Relaxed crystal structures

CaV2O5 (Pmmn), relaxed in HSE06:
{"group": "Pmmn", "origin": 2, "cell": {"a": 3.565, "b": 11.31, "c": 5.008}, "sites": [["Ca", "2a", 0.25, 0.25, 0.1479], ["V", "4e", 0.25, 0.5974, 0.3949], ["O", "2b", 0.25, 0.75, 0.5558], ["O", "4e", 0.25, 0.0742, 0.4618], ["O", "4e", 0.25, 0.6255, 0.0754]]}

PrMn2O5 (Pbam), relaxed in HSE06:
{"group": "Pbam", "cell": {"a": 7.597, "b": 8.644, "c": 5.693}, "sites": [["Pr", "4g", 0.1447, 0.327, 0], ["Mn", "4e", 0, 0, 0.2588], ["Mn", "4h", 0.0891, 0.6479, 0.5], ["O", "4f", 0, 0.5, 0.2795], ["O", "4g", 0.153, 0.0497, 0], ["O", "4h", 0.15, 0.0604, 0.5], ["O", "8i", 0.0936, 0.7946, 0.2522]]}

CrV2O5 (C2/c), relaxed in HSE06:
{"group": "C2/c", "cell": {"a": 9.996, "b": 5.01, "c": 6.922, "beta": 111.84}, "sites": [["Cr", "4a", 0, 0, 0], ["V", "8f", 0.1317, 0.4958, 0.2243], ["O", "4e", 0, 0.1994, 0.25], ["O", "8f", 0.0783, 0.3418, 0.9439], ["O", "8f", 0.1927, 0.1492, 0.6614]]}

Cr2TiO5 (C2/c), relaxed in HSE06:
{"group": "C2/c", "cell": {"a": 9.783, "b": 5.005, "c": 7.114, "beta": 111.95}, "sites": [["Ti", "4a", 0, 0, 0], ["Cr", "8f", 0.123, 0.5075, 0.2136], ["O", "4e", 0, 0.1936, 0.25], ["O", "8f", 0.0819, 0.3362, 0.9459], ["O", "8f", 0.1868, 0.1496, 0.6528]]}
